Relaxed point defects in Ca6HfO8 (Fm-3m)

Each is one defect in a periodic cell, named by the atoms that it adds and removes. Nearby atoms may have rearranged, and its site needn't be the most stable one. Unless it was free, the lattice is the bulk crystal's, which may come from another functional.

O in place of one Hf atom (Ca24Hf3O33, charge +1, atomic moments summing to 2.5 μB), loosely relaxed in r2SCAN:
60
Lattice="0 9.5289 0 -9.5289 0 0 0 0 9.5289" pbc="T T T"
Ca -2.368 2.44 0.008
O -4.737 2.673 0.002
O -2.66 4.765 0.008
O -4.739 6.86 0.001
Ca -2.369 7.086 0.008
O -1.89 0.001 0.178
O -0.45 0.004 0.445
O -0.184 0.001 1.883
O -4.776 4.763 2.093
Ca -7.099 -0.001 2.35
O -7.173 2.361 2.367
Ca -4.773 2.402 2.384
O -2.387 2.375 2.383
Ca -0.012 2.441 2.363
Ca -7.14 4.764 2.373
Ca -2.419 4.764 2.412
Ca -4.774 7.124 2.384
Ca -0.012 7.085 2.363
O -7.172 7.166 2.368
O -2.388 7.153 2.384
Ca -2.489 -0.001 2.483
O -4.783 -0.001 2.667
O -0.013 4.765 2.656
O -0.007 2.674 4.732
O -7.445 4.762 4.747
O -0.006 6.86 4.733
O -6.862 9.527 4.738
Hf -4.79 0 4.787
O -2.669 0 4.777
O -4.766 2.085 4.76
Ca -7.151 2.381 4.758
Ca -2.389 2.402 4.769
Hf -9.526 4.767 4.766
O -2.097 4.763 4.769
Ca -7.151 7.144 4.759
Ca -2.388 7.125 4.77
O -4.765 7.444 4.76
O -9.527 4.762 6.841
O -4.743 9.528 6.858
Ca -2.35 0 7.093
Ca -9.519 2.381 7.122
O -7.146 2.38 7.142
Ca -4.762 2.382 7.145
Ca -7.136 4.765 7.131
Ca -2.378 4.765 7.135
Ca -9.518 7.144 7.121
O -7.145 7.148 7.142
Ca -4.762 7.144 7.146
O -9.502 9.526 7.111
Ca -7.142 9.528 7.136
O -2.372 2.362 7.168
O -2.372 7.166 7.168
O -4.752 4.762 7.442
Ca -7.128 2.384 9.515
O -9.505 2.457 9.5
O -6.846 4.763 9.522
Hf -4.77 4.766 9.523
O -9.505 7.074 9.499
Ca -7.127 7.143 9.514
O -7.121 9.527 9.499

Ca in place of one O atom (Ca25Hf4O31, charge +2), loosely relaxed in r2SCAN:
60
Lattice="0 9.5289 0 -9.5289 0 0 0 0 9.5289" pbc="T T T"
O -0.029 2.059 0
Ca -7.233 2.462 0
O -4.76 2.564 0
O -6.846 4.766 0.001
Hf -4.776 4.763 0
O -2.706 4.765 -0.001
O -4.76 6.973 0
Ca -2.337 7.043 0
Ca -7.234 7.065 0
O -0.031 7.471 0
Ca -4.692 9.523 0.006
Hf -0.133 9.528 0
O -4.779 4.765 2.07
O -0.031 9.528 2.06
O -7.17 2.391 2.391
Ca -4.787 2.441 2.441
O -2.397 2.384 2.384
Ca -0.014 2.397 2.394
Ca -7.171 4.764 2.406
Ca -2.386 4.763 2.405
O -7.17 7.137 2.391
Ca -4.786 7.086 2.443
O -2.397 7.143 2.385
Ca -0.015 7.132 2.395
Ca -2.337 -0.001 2.484
Ca -7.235 9.528 2.464
O -4.758 0 2.556
O -0.015 4.764 2.671
O -6.844 -0.001 4.762
Hf -4.776 0 4.766
O -2.705 0 4.763
O -4.778 2.068 4.763
Ca -7.171 2.406 4.765
Ca -2.385 2.405 4.764
O -0.015 2.671 4.765
O -7.445 4.764 4.765
O -2.104 4.764 4.764
Hf -0.007 4.764 4.764
O -0.015 6.859 4.763
Ca -7.171 7.122 4.764
Ca -2.386 7.123 4.765
O -4.778 7.461 4.764
O -0.016 4.765 6.857
O -4.76 0 6.966
Ca -2.339 0.001 7.047
Ca -7.235 0.001 7.065
O -7.169 2.391 7.138
Ca -4.787 2.442 7.086
O -2.397 2.386 7.143
Ca -0.015 2.396 7.134
Ca -7.172 4.765 7.124
Ca -2.386 4.765 7.123
O -7.17 7.138 7.138
Ca -4.787 7.087 7.087
O -2.397 7.144 7.144
Ca -0.014 7.135 7.132
O -0.03 0 7.466
O -4.779 4.765 7.458
O -2.272 0.004 9.524
Ca -2.337 2.482 9.528

Ca in place of one O atom (Ca25Hf4O31, charge +4), loosely relaxed in r2SCAN:
60
Lattice="0 9.5289 0 -9.5289 0 0 0 0 9.5289" pbc="T T T"
O -2.331 -0.001 0
Hf -0.351 0 -0.001
O -9.51 2.002 -0.001
O -4.799 2.513 0
Ca -2.331 2.531 -0.001
Ca -7.263 2.601 -0.001
O -6.854 4.764 0
Hf -4.772 4.764 0
O -2.726 4.764 -0.001
Ca -7.263 6.927 0
O -4.798 7.016 0
Ca -2.331 6.997 0
O -9.51 7.527 0
O -9.51 0 2.003
O -4.783 4.764 2.057
O -7.161 2.34 2.34
O -7.161 7.188 2.34
Ca -4.776 2.441 2.441
O -2.387 2.368 2.368
Ca -0.012 2.406 2.407
Ca -7.155 4.764 2.433
Ca -2.388 4.764 2.423
Ca -4.776 7.085 2.443
Ca -0.012 7.122 2.406
O -2.387 7.159 2.368
O -4.797 0 2.514
Ca -2.331 9.528 2.531
Ca -7.264 9.528 2.602
O -9.526 4.764 2.668
O -6.854 0 4.765
Hf -4.772 0 4.763
O -2.724 0 4.764
O -4.783 2.055 4.764
Ca -7.155 2.433 4.764
Ca -2.387 2.423 4.764
O -9.526 2.667 4.765
O -7.429 4.765 4.765
O -2.093 4.764 4.764
Hf -0.007 4.765 4.764
O -9.526 6.863 4.763
Ca -7.155 7.096 4.765
Ca -2.388 7.106 4.764
O -4.783 7.474 4.764
Ca -7.264 0.001 6.926
O -9.527 4.765 6.86
O -4.798 0 7.017
Ca -2.332 0.001 6.997
Ca -4.777 2.444 7.085
Ca -0.013 2.407 7.122
Ca -7.156 4.765 7.096
Ca -2.389 4.765 7.105
Ca -4.777 7.088 7.087
Ca -0.013 7.123 7.121
O -7.161 2.342 7.188
O -2.388 2.37 7.16
O -7.162 7.188 7.188
O -2.387 7.161 7.16
O -9.511 0 7.525
O -4.784 4.765 7.471
Ca -4.576 0 9.527

Ca in place of one O atom (Ca25Hf4O31, charge -2), loosely relaxed in r2SCAN:
60
Lattice="0 9.5289 0 -9.5289 0 0 0 0 9.5289" pbc="T T T"
O -2.623 4.805 0.011
O -4.723 6.906 0.012
Ca -2.385 7.143 0.018
Ca -8.031 1.499 1.523
O -0.091 9.436 2.037
O -4.748 4.779 2.067
Ca -4.761 2.344 2.342
Ca -7.182 4.768 2.343
Ca -2.368 0.002 2.404
O -2.464 2.386 2.396
Ca -2.428 4.792 2.418
O -7.142 7.064 2.396
Ca -4.737 7.099 2.42
Ca -9.526 7.159 2.405
O -2.378 7.15 2.389
Ca -0.239 2.598 2.528
Ca -6.93 9.288 2.53
O -0.098 4.886 2.753
O -4.641 9.429 2.752
O -2.621 0.008 4.811
O -4.745 2.062 4.78
Ca -7.195 2.333 4.759
Ca -2.423 2.418 4.789
O -7.466 4.783 4.78
O -2.131 4.806 4.811
Hf -0.012 4.812 4.808
O -9.521 6.91 4.812
Ca -7.11 7.106 4.79
Ca -2.369 7.159 4.781
O -4.722 7.397 4.813
Hf -4.72 9.516 4.806
O -0.086 2.754 4.856
O -6.777 9.443 4.858
O -4.724 0.009 6.906
O -9.52 4.806 6.907
Ca -2.384 0.017 7.143
O -7.138 2.391 7.067
Ca -4.745 2.418 7.103
O -2.378 2.405 7.148
Ca -7.11 4.784 7.103
Ca -9.514 7.146 7.144
O -7.125 7.151 7.149
Ca -7.128 -0.001 7.153
Ca -0.001 2.401 7.15
Ca -2.361 4.782 7.169
Ca -4.748 7.167 7.17
O -2.369 7.161 7.166
O -4.724 4.804 7.4
O -0.024 9.506 7.383
Ca -6.977 2.553 9.306
O -0.075 2.042 9.447
O -4.661 2.751 9.438
O -6.778 4.868 9.438
Hf -0.086 9.447 9.444
Ca -2.382 2.398 9.525
Hf -4.722 4.806 9.52
Ca -7.131 7.147 9.526
O -0.021 7.389 9.506
O -7.492 9.454 9.45
O -2.143 9.508 9.504

Ca in place of one O atom (Ca25Hf4O31, charge -4), loosely relaxed in r2SCAN:
60
Lattice="0 9.5289 0 -9.5289 0 0 0 0 9.5289" pbc="T T T"
Hf -9.522 0.013 0.009
Hf -4.768 4.759 0.006
Ca -2.383 7.145 0.006
O -4.677 4.854 2.053
O -0.092 9.436 2.052
Ca -7.136 2.394 2.366
Ca -4.657 2.38 2.381
O -2.383 2.379 2.383
Ca -0.107 2.393 2.366
Ca -2.382 4.77 2.38
Ca -7.151 4.873 2.385
O -7.149 7.147 2.383
Ca -4.758 7.148 2.381
O -2.382 7.147 2.385
Ca -0.005 7.15 2.381
Ca -7.135 9.423 2.366
Ca -2.377 9.523 2.379
O -0.093 4.864 2.695
O -4.662 9.437 2.702
Hf -9.526 4.755 4.742
Hf -4.773 0.011 4.752
Ca -2.373 2.383 4.767
O -2.134 4.787 4.783
O -0.019 6.895 4.784
Ca -2.378 7.149 4.76
Ca -7.146 7.15 4.767
O -4.741 7.401 4.784
O -2.633 9.509 4.781
O -4.66 2.06 4.853
Ca -7.13 2.392 4.862
O -0.088 2.71 4.854
O -7.473 4.864 4.858
O -6.816 9.435 4.853
O -0.019 4.787 6.881
O -4.74 9.504 6.89
Ca -2.378 0.004 7.141
O -7.151 2.38 7.142
Ca -4.76 2.378 7.141
O -2.384 2.378 7.145
Ca -0.007 2.383 7.138
Ca -7.145 4.771 7.146
Ca -2.379 4.759 7.143
O -7.153 7.147 7.144
Ca -4.772 7.144 7.144
O -2.387 7.143 7.149
Ca -9.527 7.151 7.143
Ca -7.145 9.524 7.136
O -4.74 4.784 7.401
O -0.019 9.51 7.399
O -0.092 2.064 9.423
Ca -7.15 2.38 9.419
O -4.675 2.71 9.435
O -6.818 4.854 9.439
O -7.472 9.438 9.422
Ca -2.381 2.38 9.523
O -2.634 4.785 9.504
O -4.745 6.894 9.505
Ca -7.15 7.148 9.522
O -0.023 7.403 9.506
O -2.131 9.506 9.503

Ca in place of one O atom (Ca25Hf4O31, charge +3, atomic moments summing to 0.3 μB), relaxed in r2SCAN:
60
Lattice="0 9.5289 0 -9.5289 0 0 0 0 9.5289" pbc="T T T"
Hf -0.261 0 -0.001
O -0.003 2.031 -0.001
Ca -7.239 2.523 0
O -4.774 2.54 0
Ca -2.332 2.509 -0.001
O -6.851 4.765 0
Hf -4.778 4.763 0
O -2.719 4.765 -0.001
Ca -7.239 7.004 0
O -4.773 6.995 -0.001
Ca -2.331 7.019 0
O -0.003 7.498 0
Ca -4.643 9.525 0.004
O -0.004 0 2.032
O -4.781 4.765 2.063
O -7.164 2.366 2.367
Ca -4.78 2.443 2.443
O -2.393 2.375 2.375
Ca -0.013 2.401 2.401
Ca -7.166 4.764 2.415
Ca -2.388 4.764 2.415
Ca -4.781 7.083 2.445
Ca -0.013 7.127 2.401
O -7.164 7.161 2.367
O -2.393 7.152 2.375
O -4.772 0 2.533
Ca -7.241 9.528 2.525
Ca -2.331 9.528 2.509
O -0.009 4.764 2.67
O -6.849 0 4.764
Hf -4.777 0 4.765
O -2.716 0 4.764
O -4.781 2.061 4.763
Ca -7.166 2.415 4.764
Ca -2.388 2.415 4.764
O -0.009 2.669 4.765
O -7.444 4.765 4.765
O -2.106 4.764 4.764
Hf -0.014 4.765 4.764
O -0.009 6.86 4.763
Ca -7.165 7.113 4.765
Ca -2.388 7.114 4.765
O -4.781 7.468 4.764
O -0.01 4.765 6.859
Ca -7.241 0.001 7.003
O -4.773 0 6.989
Ca -2.333 0.001 7.021
Ca -4.781 2.445 7.083
Ca -0.014 2.402 7.127
Ca -7.167 4.765 7.114
Ca -2.389 4.765 7.113
Ca -4.782 7.085 7.085
Ca -0.014 7.128 7.126
O -7.164 2.368 7.161
O -2.394 2.376 7.153
O -7.165 7.162 7.162
O -2.394 7.153 7.153
O -0.004 0 7.495
O -4.782 4.765 7.466
O -2.289 0.001 9.528

Ca in place of one O atom (Ca25Hf4O31, charge +1, atomic moments summing to 0.5 μB), loosely relaxed in r2SCAN:
60
Lattice="0 9.5289 0 -9.5289 0 0 0 0 9.5289" pbc="T T T"
Ca -4.712 0.001 0
O -0.013 2.069 0.006
Ca -2.346 2.467 0
O -4.745 2.579 0.012
O -6.862 4.753 0.004
Hf -4.779 4.763 0.002
Ca -7.231 7.06 0.001
Ca -2.359 7.08 0.005
O -0.04 0.006 2.074
O -4.783 4.776 2.08
O -7.159 2.391 2.393
Ca -4.781 2.442 2.437
O -2.395 2.389 2.387
Ca -0.009 2.388 2.386
Ca -7.172 4.765 2.395
Ca -2.388 4.767 2.397
O -7.174 7.13 2.399
Ca -4.787 7.109 2.419
O -2.384 7.136 2.393
Ca -0.011 7.134 2.389
Ca -7.235 9.527 2.467
Ca -2.358 9.523 2.452
O -4.771 0.01 2.57
O -0.016 4.759 2.672
O -2.697 0.003 4.754
O -4.775 2.072 4.772
Ca -7.172 2.398 4.761
Ca -2.388 2.4 4.768
O -0.018 2.674 4.763
O -7.452 4.767 4.762
O -2.113 4.764 4.764
Hf -0.016 4.766 4.763
O -0.018 6.858 4.768
Ca -7.174 7.131 4.763
Ca -2.389 7.128 4.762
O -4.782 7.451 4.753
O -6.858 9.525 4.775
Hf -4.781 9.526 4.766
O -0.019 4.766 6.853
O -4.744 9.515 6.949
Ca -7.204 0.012 7.089
Ca -2.342 0 7.06
O -7.186 2.413 7.115
Ca -4.796 2.415 7.113
O -2.388 2.382 7.146
Ca -0.013 2.393 7.14
Ca -7.172 4.766 7.133
Ca -2.387 4.761 7.133
O -7.161 7.135 7.136
Ca -4.784 7.089 7.088
O -2.398 7.143 7.139
Ca -0.011 7.139 7.145
O -4.774 4.756 7.454
O -0.014 9.523 7.458
O -2.26 0.005 9.523
Hf -0.125 0.003 9.526
Ca -7.203 2.443 9.516
O -2.693 4.775 9.525
O -4.771 6.958 9.519
O -0.038 7.454 9.523

Ca in place of one O atom (Ca25Hf4O31, charge -1, atomic moments summing to 0.5 μB), loosely relaxed in r2SCAN:
60
Lattice="0 9.5289 0 -9.5289 0 0 0 0 9.5289" pbc="T T T"
O -2.631 4.797 0.016
O -4.733 6.897 0.016
Ca -2.393 7.136 0.016
Ca -8.046 1.483 1.497
O -0.076 9.452 2.026
O -4.753 4.775 2.069
Ca -4.761 2.351 2.345
Ca -7.176 4.767 2.346
O -2.466 2.388 2.41
Ca -2.438 4.802 2.423
O -7.14 7.062 2.41
Ca -4.726 7.09 2.424
O -2.375 7.153 2.393
Ca -0.001 7.158 2.403
Ca -2.37 9.528 2.403
Ca -0.257 2.623 2.541
Ca -6.907 9.271 2.541
O -0.091 4.87 2.747
O -4.659 9.437 2.746
O -2.624 0.01 4.803
O -4.754 2.067 4.773
Ca -7.198 2.331 4.768
Ca -2.427 2.42 4.796
O -7.46 4.776 4.774
O -2.121 4.809 4.808
Hf -0.007 4.816 4.817
O -9.519 6.905 4.803
Ca -7.109 7.102 4.796
Ca -2.367 7.162 4.787
O -4.721 7.406 4.809
Hf -4.713 9.52 4.817
O -0.087 2.753 4.851
O -6.776 9.442 4.851
O -4.729 0.016 6.906
O -9.514 4.801 6.907
Ca -2.389 0.015 7.135
O -7.134 2.395 7.078
Ca -4.731 2.428 7.088
Ca -7.101 4.798 7.088
Ca -9.514 7.141 7.136
O -2.374 2.405 7.15
Ca -0.006 2.405 7.151
Ca -2.361 4.787 7.168
O -7.124 7.154 7.15
Ca -4.742 7.169 7.169
O -2.367 7.161 7.17
Ca -7.124 9.523 7.152
O -4.724 4.805 7.407
O -0.019 9.51 7.388
Ca -6.957 2.572 9.275
O -4.672 2.741 9.436
O -6.787 4.857 9.436
Hf -0.097 9.431 9.433
O -0.077 2.041 9.472
Ca -2.387 2.395 9.525
Hf -4.721 4.807 9.519
Ca -7.134 7.142 9.525
O -0.024 7.387 9.501
O -7.488 9.452 9.472
O -2.141 9.506 9.5

Ca in place of one O atom (Ca25Hf4O31, charge -3, atomic moments summing to 0.4 μB), loosely relaxed in r2SCAN:
60
Lattice="0 9.5289 0 -9.5289 0 0 0 0 9.5289" pbc="T T T"
Hf -9.526 0.007 0.003
Ca -2.379 7.149 0
O -4.692 4.837 2.056
O -0.075 9.454 2.06
Ca -7.145 2.384 2.375
Ca -4.674 2.377 2.384
O -2.38 2.381 2.38
Ca -0.084 2.391 2.37
Ca -2.383 4.771 2.379
Ca -7.15 4.855 2.382
O -7.148 7.149 2.38
Ca -4.759 7.144 2.379
O -2.382 7.147 2.38
Ca -0.006 7.15 2.378
Ca -7.138 9.445 2.371
Ca -2.378 9.524 2.378
O -0.077 4.845 2.698
O -4.683 9.45 2.698
Hf -4.77 0.004 4.759
O -4.684 2.066 4.84
Ca -7.138 2.391 4.842
Ca -2.379 2.382 4.766
O -0.075 2.699 4.838
Hf -9.523 4.758 4.758
O -7.46 4.845 4.84
O -2.121 4.781 4.778
O -0.013 6.888 4.776
Ca -2.379 7.147 4.756
Ca -7.144 7.15 4.766
O -4.745 7.405 4.777
O -6.828 9.454 4.838
O -2.64 9.514 4.777
O -0.015 4.781 6.884
O -4.746 9.513 6.884
Ca -2.381 0.006 7.143
O -7.148 2.381 7.14
Ca -4.758 2.383 7.145
O -2.382 2.382 7.143
Ca -0.005 2.382 7.14
Ca -7.146 4.771 7.144
Ca -2.379 4.763 7.142
Ca -9.524 7.147 7.142
O -7.148 7.147 7.144
Ca -4.768 7.149 7.141
O -2.382 7.148 7.143
Ca -7.145 9.523 7.141
O -4.745 4.784 7.403
O -0.014 9.514 7.404
O -0.078 2.069 9.444
Ca -7.151 2.378 9.437
O -7.464 9.451 9.444
Ca -2.384 2.383 9.521
O -4.692 2.706 9.453
O -6.829 4.836 9.451
Hf -4.769 4.765 9.528
O -2.643 4.784 9.507
O -4.745 6.891 9.506
Ca -7.146 7.145 9.521
O -0.015 7.408 9.508
O -2.124 9.514 9.508

Hf in place of one O atom (Ca24Hf5O31, charge +2, atomic moments summing to 1.3 μB), loosely relaxed in r2SCAN:
60
Lattice="0 9.5289 0 -9.5289 0 0 0 0 9.5289" pbc="T T T"
Ca -7.204 2.449 0.001
O -4.755 2.478 0.017
O -6.827 4.762 -0.001
O -4.762 7.019 0.016
Ca -7.208 7.077 0.002
O -0.022 9.527 2.047
O -4.776 4.762 2.06
Ca -7.251 0 2.435
Ca -2.34 0.001 2.41
O -7.17 2.395 2.402
O -2.4 2.382 2.381
Ca -0.013 2.395 2.388
Ca -4.79 2.482 2.426
Ca -7.196 4.764 2.394
Ca -2.364 4.764 2.392
Ca -4.79 7.045 2.424
O -7.169 7.133 2.401
O -2.402 7.148 2.381
Ca -0.015 7.132 2.388
O -4.774 0 2.486
O -0.017 4.764 2.669
Hf -4.778 0.001 4.536
O -4.776 2.031 4.767
Ca -7.183 2.394 4.769
Ca -2.374 2.393 4.763
O -0.016 2.672 4.76
O -7.449 4.764 4.761
O -2.11 4.763 4.757
Hf -0.014 4.766 4.767
O -0.015 6.861 4.76
Ca -7.182 7.133 4.77
Ca -2.374 7.134 4.763
O -4.776 7.498 4.767
O -6.813 9.528 4.77
O -2.737 9.528 4.761
O -0.012 4.765 6.855
Ca -7.177 0.001 7.093
Ca -2.369 0.002 7.082
O -7.158 2.392 7.133
Ca -4.779 2.418 7.098
O -2.393 2.384 7.138
Ca -0.005 2.393 7.132
Ca -7.174 4.765 7.128
Ca -2.376 4.765 7.123
O -7.159 7.138 7.135
Ca -4.781 7.114 7.1
O -2.395 7.147 7.138
Ca -0.006 7.136 7.132
O -4.73 0 7.411
O -9.524 -0.001 7.467
O -4.772 4.763 7.474
Hf -4.873 0.023 9.518
O -2.225 0.005 9.506
Hf -0.168 -0.001 9.512
O -0.007 2.051 9.524
Ca -2.359 2.443 9.522
Hf -4.773 4.774 9.523
O -2.711 4.764 9.525
Ca -2.364 7.087 9.521
O -0.013 7.477 9.525

Hf in place of one O atom (Ca24Hf5O31, charge +4), loosely relaxed in r2SCAN:
60
Lattice="0 9.5289 0 -9.5289 0 0 0 0 9.5289" pbc="T T T"
O -2.483 0.035 0.038
O -4.736 2.402 0.027
Ca -2.341 7.022 0.002
Ca -7.222 7.06 0.001
O -4.749 7.547 0.051
O -4.779 4.756 2.002
O -0.023 9.525 2.02
O -4.733 0.025 2.389
O -7.156 2.382 2.382
O -2.397 2.38 2.38
Ca -0.009 2.412 2.41
Ca -7.19 4.766 2.401
Ca -2.37 4.768 2.411
Ca -4.78 7.021 2.409
O -7.153 7.147 2.377
O -2.401 7.149 2.38
Ca -0.011 7.108 2.398
Ca -7.292 9.527 2.439
Ca -4.78 2.492 2.491
Ca -2.253 9.527 2.499
O -0.015 4.76 2.666
Hf -4.784 9.515 4.454
O -6.796 9.526 4.749
O -4.778 2.002 4.758
Ca -7.188 2.402 4.766
Ca -2.371 2.412 4.767
O -0.015 2.666 4.761
O -7.441 4.761 4.761
O -2.108 4.76 4.76
Hf -0.006 4.769 4.768
O -0.015 6.859 4.761
Ca -7.172 7.118 4.767
Ca -2.388 7.11 4.768
O -4.779 7.512 4.76
O -2.771 9.527 4.763
O -0.015 4.762 6.857
Ca -2.343 0.003 7.026
Ca -4.78 2.407 7.027
Ca -7.225 0.002 7.061
O -7.152 2.376 7.146
O -2.401 2.38 7.149
Ca -0.011 2.399 7.11
Ca -7.172 4.768 7.119
Ca -2.389 4.77 7.109
Ca -4.78 7.105 7.104
Ca -0.012 7.124 7.124
O -7.145 7.159 7.157
O -2.41 7.158 7.155
O -4.779 4.761 7.504
O -0.041 9.526 7.475
O -4.75 0.049 7.554
O -0.023 2.02 9.525
Ca -7.289 2.436 9.527
Ca -2.256 2.496 9.527
Hf -4.783 4.467 9.511
O -6.797 4.748 9.526
O -2.769 4.76 9.526
O -0.04 7.481 9.526
Hf -4.619 9.507 9.519
Hf -0.15 9.51 9.507

Hf in place of one O atom (Ca24Hf5O31, charge +6), loosely relaxed in r2SCAN:
60
Lattice="0 9.5289 0 -9.5289 0 0 0 0 9.5289" pbc="T T T"
O -2.263 0.023 0.021
Hf -0.063 0.018 0.011
O -9.526 2.088 0.009
Ca -2.363 2.431 0.031
O -2.822 4.747 0.008
Ca -2.368 7.111 -0.001
O -7.265 0.069 0.063
O -6.845 4.734 0.057
Ca -4.822 0.267 0.262
O -9.526 0.015 2.081
Ca -2.451 4.689 2.28
Ca -4.752 7.101 2.306
Ca -0.087 7.113 2.341
Ca -2.365 0.035 2.429
O -2.229 2.379 2.375
Ca -0.104 2.376 2.372
Ca -7.196 4.912 2.357
O -7.2 7.125 2.389
O -2.409 7.127 2.379
Ca -7.265 9.356 2.443
O -4.85 9.374 2.603
O -9.497 4.728 2.718
O -4.802 4.855 2.714
O -2.818 0.016 4.744
O -6.84 0.059 4.727
Ca -2.449 2.287 4.687
O -9.494 2.728 4.722
Hf -4.816 4.669 4.661
Hf -0.325 4.74 4.733
O -0.045 6.759 4.741
Hf -4.82 9.298 4.694
O -6.824 4.779 4.774
O -2.423 4.769 4.761
Ca -7.307 7.16 4.793
O -4.802 7.241 4.771
Ca -2.329 7.245 4.753
Ca -7.194 2.36 4.907
O -4.8 2.724 4.853
O -0.043 4.749 6.753
O -4.825 9.513 6.831
Ca -2.37 0.004 7.109
Ca -4.75 2.31 7.097
Ca -0.084 2.346 7.107
O -7.198 2.394 7.12
O -2.408 2.384 7.122
O -7.195 7.142 7.138
O -2.413 7.139 7.135
Ca -7.243 9.508 7.109
Ca -7.304 4.796 7.158
O -4.8 4.774 7.239
Ca -2.326 4.757 7.236
Ca -4.786 7.194 7.19
Ca -0.054 7.165 7.157
O -0.027 0.002 7.475
Hf -4.826 4.699 9.296
Ca -7.263 2.448 9.351
O -4.851 2.608 9.37
O -4.824 6.838 9.509
Ca -7.243 7.114 9.503
O -0.027 7.484 9.525

Hf in place of one O atom (Ca24Hf5O31, charge -2), loosely relaxed in r2SCAN:
60
Lattice="0 9.5289 0 -9.5289 0 0 0 0 9.5289" pbc="T T T"
Hf -0.173 -0.001 0.001
Ca -7.148 2.408 0.001
Ca -2.434 2.388 0.002
Hf -4.765 4.764 0
O -2.67 4.768 -0.001
Ca -2.443 7.153 0
O -0.014 7.448 0.001
O -4.779 4.762 2.096
O -0.014 9.528 2.085
Ca -7.16 0.001 2.413
Ca -2.443 0 2.373
O -7.191 2.416 2.417
Ca -4.783 2.358 2.355
O -2.374 2.404 2.402
Ca -0.013 2.376 2.38
Ca -7.145 4.765 2.391
Ca -2.407 4.766 2.378
O -7.19 7.115 2.415
O -2.375 7.127 2.403
Ca -0.014 7.15 2.378
Ca -4.783 7.174 2.352
O -4.786 0.003 2.608
O -0.012 4.763 2.673
O -6.867 0.001 4.771
Hf -4.765 0 4.763
O -2.672 0.001 4.76
O -4.777 2.095 4.761
Ca -7.142 2.395 4.766
Ca -2.406 2.381 4.763
O -0.013 2.674 4.765
O -7.448 4.767 4.762
O -2.102 4.765 4.764
Hf -0.015 4.766 4.762
O -0.013 6.856 4.765
Ca -7.145 7.137 4.765
Ca -2.407 7.149 4.763
O -4.779 7.434 4.766
O -4.764 0.001 6.929
O -0.013 4.765 6.853
Ca -7.148 -0.001 7.122
O -7.19 2.414 7.114
O -2.37 2.401 7.126
Ca -0.009 2.383 7.147
Ca -7.141 4.762 7.134
Ca -2.406 4.766 7.149
O -7.19 7.113 7.113
O -2.373 7.128 7.124
Ca -2.434 9.526 7.141
Ca -4.781 2.355 7.176
Ca -0.012 7.148 7.153
Ca -4.782 7.171 7.173
O -4.777 4.766 7.432
O -9.518 0.002 7.463
Hf -4.772 0.004 9.523
O -2.232 0.004 9.524
O -9.518 2.064 9.526
O -4.765 2.593 9.528
O -6.869 4.758 9.528
O -4.787 6.926 9.525
Ca -7.16 7.114 9.528

Hf in place of one O atom (Ca24Hf5O31, charge -4), loosely relaxed in r2SCAN:
60
Lattice="0 9.5289 0 -9.5289 0 0 0 0 9.5289" pbc="T T T"
Ca -2.447 2.344 0.002
O -4.755 2.709 0.001
Hf -4.774 4.768 0
O -2.661 4.76 0
O -4.733 6.836 0.007
Ca -2.428 7.163 0.001
O -0.052 7.42 0
O -2.222 9.503 0.027
O -0.052 0.001 2.105
O -4.782 4.763 2.106
Ca -7.12 0.003 2.287
Ca -4.785 2.338 2.334
Ca -4.783 7.183 2.344
O -7.197 2.424 2.416
O -2.37 2.415 2.419
Ca -0.013 2.361 2.363
Ca -7.153 4.767 2.356
Ca -2.407 4.762 2.369
O -7.192 7.112 2.417
O -2.37 7.112 2.418
Ca -0.009 7.167 2.362
Ca -2.427 9.528 2.364
O -0.015 4.766 2.674
O -4.73 9.521 2.695
O -6.874 0.002 4.756
Hf -4.775 -0.001 4.76
O -2.663 0 4.769
O -4.782 2.105 4.758
Ca -7.152 2.363 4.761
Ca -2.412 2.37 4.767
O -0.018 2.676 4.764
O -7.454 4.767 4.761
O -2.104 4.764 4.765
Hf -0.012 4.765 4.763
O -0.015 6.855 4.764
Ca -7.153 7.171 4.761
Ca -2.407 7.159 4.767
O -4.781 7.42 4.766
O -4.753 -0.001 6.817
O -0.017 4.764 6.852
O -7.2 2.424 7.103
O -2.368 2.416 7.112
O -7.196 7.112 7.104
O -2.369 7.11 7.113
Ca -7.125 0.002 7.216
Ca -4.788 2.335 7.195
Ca -0.017 2.364 7.164
Ca -7.15 4.767 7.165
Ca -2.412 4.762 7.16
Ca -4.784 7.193 7.193
Ca -0.013 7.164 7.169
Ca -2.447 9.526 7.187
O -0.059 0.002 7.435
O -4.781 4.769 7.425
Hf -4.749 0.004 9.524
Hf -0.126 0.002 9.527
O -0.059 2.098 9.526
Ca -7.126 2.315 9.526
O -6.876 4.771 9.526
Ca -7.121 7.238 9.526

Hf in place of one O atom (Ca24Hf5O31, charge +3, atomic moments summing to 0.6 μB), loosely relaxed in r2SCAN:
60
Lattice="0 9.5289 0 -9.5289 0 0 0 0 9.5289" pbc="T T T"
Ca -2.273 2.486 0.003
Ca -2.359 7.065 0.008
O -2.451 0.068 0.067
O -4.79 7.487 0.061
O -4.775 4.751 2.018
O -0.02 9.52 2.044
Ca -7.226 0 2.366
O -7.156 2.384 2.384
Ca -4.781 2.447 2.444
O -2.394 2.385 2.385
Ca -0.001 2.399 2.399
Ca -7.191 4.754 2.387
Ca -2.368 4.766 2.407
Ca -4.779 7.025 2.427
O -7.151 7.136 2.374
O -2.401 7.145 2.388
Ca -0.01 7.125 2.401
Ca -2.273 0.003 2.487
O -4.696 9.508 2.471
O -0.015 4.761 2.667
Hf -4.776 9.513 4.504
O -6.804 9.52 4.743
O -2.751 -0.001 4.792
O -4.776 2.018 4.75
Ca -7.191 2.387 4.754
Ca -2.369 2.407 4.766
O -0.016 2.668 4.763
O -7.448 4.759 4.759
O -2.112 4.764 4.764
Hf -0.011 4.765 4.764
O -0.019 6.858 4.765
Ca -7.184 7.128 4.757
Ca -2.383 7.119 4.772
O -4.781 7.493 4.781
O -0.02 4.766 6.856
Ca -4.779 2.427 7.029
Ca -2.359 0.009 7.065
O -7.15 2.373 7.136
O -2.4 2.388 7.145
Ca -0.009 2.401 7.127
Ca -7.184 4.757 7.128
Ca -2.383 4.773 7.119
O -7.16 7.146 7.145
Ca -4.793 7.103 7.1
Ca -0.024 7.128 7.127
Ca -7.244 9.525 7.056
O -2.421 7.159 7.158
O -4.786 0.06 7.494
O -4.78 4.782 7.486
O -0.058 9.526 7.473
O -0.016 2.041 9.523
Ca -7.221 2.364 9.528
O -4.693 2.481 9.51
Hf -4.774 4.511 9.51
O -6.804 4.744 9.52
O -2.748 4.792 9.527
Ca -7.244 7.055 9.525
O -0.059 7.474 9.526
Hf -4.649 9.478 9.482
Hf -0.127 9.515 9.517
